Relaxed crystal structures

Tb3Au3Sb4 (I-43d), relaxed in r2SCAN:
{"group": "I-43d", "cell": {"a": 9.906}, "sites": [["Tb", "12a", 0.375, 0, 0.25], ["Au", "12b", 0.875, 0, 0.25], ["Sb", "16c", 0.0869, 0.0869, 0.0869]]}

Lu3Cu3Sb4 (I-43d), relaxed in r2SCAN:
{"group": "I-43d", "cell": {"a": 9.456}, "sites": [["Lu", "12a", 0.375, 0, 0.25], ["Cu", "12b", 0.875, 0, 0.25], ["Sb", "16c", 0.0785, 0.0785, 0.0785]]}

Ca3Zn3Sb4 (I-43d), relaxed in r2SCAN:
{"group": "I-43d", "cell": {"a": 9.947}, "sites": [["Ca", "12a", 0.375, 0, 0.25], ["Zn", "12b", 0.875, 0, 0.25], ["Sb", "16c", 0.0752, 0.0752, 0.0752]]}

Na3Ga3Sb4 (I-43d), relaxed in r2SCAN:
{"group": "I-43d", "cell": {"a": 9.993}, "sites": [["Na", "12a", 0.375, 0, 0.25], ["Ga", "12b", 0.875, 0, 0.25], ["Sb", "16c", 0.0765, 0.0765, 0.0765]]}

Ca3Hg3Sb4 (I-43d), relaxed in r2SCAN:
{"group": "I-43d", "cell": {"a": 10.33}, "sites": [["Ca", "12a", 0.375, 0, 0.25], ["Hg", "12b", 0.875, 0, 0.25], ["Sb", "16c", 0.0842, 0.0842, 0.0842]]}
